Relaxed surfaces of Pb2ZrHfO6 (R3)

Miller indices refer to the conventional cell with roughly a = 5.8 Å, c = 14.5 Å. A slab's termination, or an adsorbate's site, needn't be the most stable one. Unless it was free, the lattice is the bulk crystal's, which may come from another functional.

A (01-12) slab (3 Hf, 18 O, 6 Pb and 3 Zr atoms), relaxed in r2SCAN with the first 10 atoms held:
30
Lattice="5.8623 0 0 0 5.9068 0 0 0 25.4769" pbc="T T F"
O 5.653 0.003 11.661
O 3.137 2.958 11.677
Pb 2.931 0.506 11.924
Pb 0 3.468 11.929
O 1.436 1.679 13.507
O 1.507 4.622 13.503
Zr 0 0.259 13.816
O 4.22 1.475 13.799
Hf 2.931 3.205 13.811
O 4.564 4.414 13.8
Pb 2.741 0.546 7.688
O 2.394 2.853 7.672
Pb 0.185 3.503 7.691
O 0.534 5.814 7.673
O 4.651 1.86 9.406
O 4.165 4.826 9.405
Hf 5.845 0.241 9.591
Zr 2.962 3.202 9.59
O 1.831 1.201 9.845
O 1.091 4.173 9.839
Pb 5.698 3.395 15.79
O 2.83 3.079 15.895
O 0.204 5.881 15.901
Pb 3.021 0.421 16.197
Hf 0.077 0.174 17.831
O 4.416 1.578 17.807
O 4.448 4.571 17.759
O 1.572 1.554 17.939
Zr 2.888 3.192 17.853
O 1.48 4.582 18.177

A (01-12) slab (3 Hf, 18 O, 6 Pb and 3 Zr atoms), relaxed in r2SCAN with the first 10 atoms held:
30
Lattice="5.8623 0 0 0 5.9068 0 0 0 25.9084" pbc="T T F"
O 1.436 1.679 11.664
O 1.507 4.622 11.661
Zr 0 0.259 11.973
O 4.22 1.475 11.956
Hf 2.931 3.205 11.968
O 4.564 4.414 11.958
O 0.206 0.049 13.995
O 2.722 3.001 13.979
Pb 2.931 0.559 14.248
Pb 0 3.504 14.242
O 4.327 1.608 7.725
O 4.458 4.592 7.672
Zr 3.013 3.211 7.937
Hf 5.804 0.243 7.956
O 1.449 1.67 8.019
O 1.465 4.64 8.028
Pb 2.85 0.427 9.677
Pb 0.135 3.377 9.758
O 5.639 0.102 9.876
O 3.134 3.075 9.88
O 4.42 1.717 15.87
O 4.369 4.69 15.86
Hf 0.01 0.346 16.062
Zr 2.919 3.312 16.06
O 1.669 1.509 16.36
O 1.235 4.471 16.372
O 5.312 0.107 18.07
O 3.494 3.065 18.077
Pb 3.13 0.867 18.235
Pb 5.675 3.823 18.26

A (02-21) slab (5 Hf, 30 O, 10 Pb and 5 Zr atoms), relaxed in r2SCAN with the first 17 atoms held:
50
Lattice="5.8623 0 0 -2.9311 9.8287 0 0 0 27.457" pbc="T T F"
Zr 0 9.16 11.774
O 1.507 7.628 12.144
O -0.209 2.664 12.43
Pb 2.931 3.231 12.455
O -1.298 7.566 12.501
Hf 2.931 6.475 13.022
O 1.436 4.963 13.393
Pb 0 0.565 13.707
O 4.22 4.902 13.744
O 0.206 9.825 13.694
Zr 0 3.808 14.274
O 1.507 2.277 14.645
O 2.722 7.141 14.931
O 4.564 2.214 15.002
Pb 0 7.708 14.956
Hf 2.931 1.123 15.523
O -1.495 9.441 15.894
O -0.128 8.706 7.259
Pb 2.62 0.882 8.028
O -1.673 5.873 8.279
Hf -0.131 7.043 8.283
O 1.398 5.898 8.737
O 0.562 0.831 8.831
Zr 2.958 4.686 9.397
O 4.413 3.249 9.702
Pb 2.943 8.723 9.945
O -0.33 7.938 10.016
O 1.571 3.298 10.142
Hf -0.01 2.085 10.403
O 4.302 0.477 10.791
O 3.195 5.4 11.228
Pb 0.026 5.827 11.3
O 1.199 0.371 11.429
Pb 3.059 5.071 16.14
O 0.142 4.384 16.28
O 1.279 9.416 16.397
Zr 2.974 8.265 16.765
O -1.343 6.742 17.024
O 2.552 2.024 17.342
Pb 0.077 2.381 17.321
O 1.771 6.555 17.563
Hf 0.054 5.637 18.154
O 4.209 4.404 18.591
O 2.93 8.788 18.75
Pb 0.535 9.336 18.925
Zr 2.869 3.035 19.041
O 1.084 3.962 18.964
O -0.37 6.886 19.635
Pb 3.289 6.843 19.807
O 3.449 1.508 20.038

A (01-15) slab (5 Hf, 30 O, 10 Pb and 5 Zr atoms), relaxed in r2SCAN with the first 17 atoms held:
50
Lattice="5.8623 0 0 2.9311 9.7484 0 0 0 27.5653" pbc="T T F"
Pb 2.931 4.745 11.702
Zr 2.931 1.038 12.039
O 4.367 2.454 12.365
O 1.289 2.145 12.542
O 2.722 7.069 12.502
Pb 5.862 7.411 12.954
Hf 5.862 3.705 13.292
O 4.438 5.117 13.618
O 1.633 4.803 13.798
O 6.068 9.734 13.778
Pb 5.862 0.339 14.223
Zr 2.931 6.38 14.56
O 4.367 7.796 14.886
O 5.653 2.662 15.023
O 7.151 7.487 15.063
Pb 2.931 3.004 15.475
Hf 5.862 9.046 15.813
O 2.687 1.598 7.238
Pb 2.902 6.796 8.01
Hf 2.909 3.047 8.456
O 1.574 4.493 8.465
Pb 5.543 9.538 8.569
O 4.633 3.983 8.664
O 3.324 8.944 8.839
Zr 5.896 5.345 9.57
O 7.285 6.958 9.69
O 4.227 6.545 9.878
O 2.733 1.841 10.023
Pb 5.798 1.806 10.499
Hf 2.958 8.191 10.76
O 7.514 9.65 11.224
O 6.117 4.49 11.298
O 4.547 9.254 11.393
O 1.495 0.709 16.102
O 2.849 5.36 16.32
Pb 6.232 5.421 16.446
O 4.538 0.32 16.609
Zr 5.889 2.007 17.146
O 1.485 3.362 17.302
O 5.587 7.799 17.395
O 4.37 3.333 17.455
Hf 2.941 4.458 18.497
Pb 8.249 8.79 18.477
O 7.107 5.76 18.719
O 0.375 1.042 18.915
Zr 5.691 7.041 19.192
O 4.059 5.955 19.322
O 2.73 3.112 19.864
O 6.322 8.829 19.896
Pb 2.028 1.197 20.486

A (10-14) slab (4 Hf, 24 O, 8 Pb and 4 Zr atoms), relaxed in r2SCAN with the first 16 atoms held:
40
Lattice="5.8623 0 0 0 8.3221 0 0 0 26.8025" pbc="T T F"
Pb 0 2.424 11.599
Pb 0 6.591 11.59
Hf 2.931 0.147 11.873
Zr 2.931 4.314 11.865
O 2.722 2.156 12.099
O 3.137 6.333 12.097
O 4.438 3.985 13.406
O 1.436 8.149 13.396
O 4.22 0.117 13.603
O 1.633 4.279 13.617
Pb 2.931 2.398 14.544
Pb 2.931 6.554 14.552
Zr 0 0.121 14.819
Hf 0 4.277 14.826
O 0.206 2.14 15.05
O 5.653 6.285 15.052
O 5.225 8.237 7.35
O 4.794 4.35 7.478
Pb 3.779 6.376 7.548
O 2.013 4.577 8.11
Pb 3.348 2.852 8.325
Hf 0.288 4.409 8.964
Zr 0.008 0.267 9.081
O 0.342 2.297 9.207
O 5.536 6.36 9.312
O 4.246 3.883 10.369
O 1.537 8.139 10.465
O 4.509 0.307 10.61
O 1.137 4.418 10.912
O 1.703 8.219 16.185
O 4.38 4.125 16.38
O 1.37 4.284 16.555
O 4.687 0.118 16.789
Zr 2.937 4.228 17.614
Pb 5.718 6.546 17.616
Pb 5.729 1.944 17.69
Hf 2.689 0.053 17.818
O 3.067 2.165 18.12
O 3.165 6.3 18.133
O 0.988 0.101 18.775
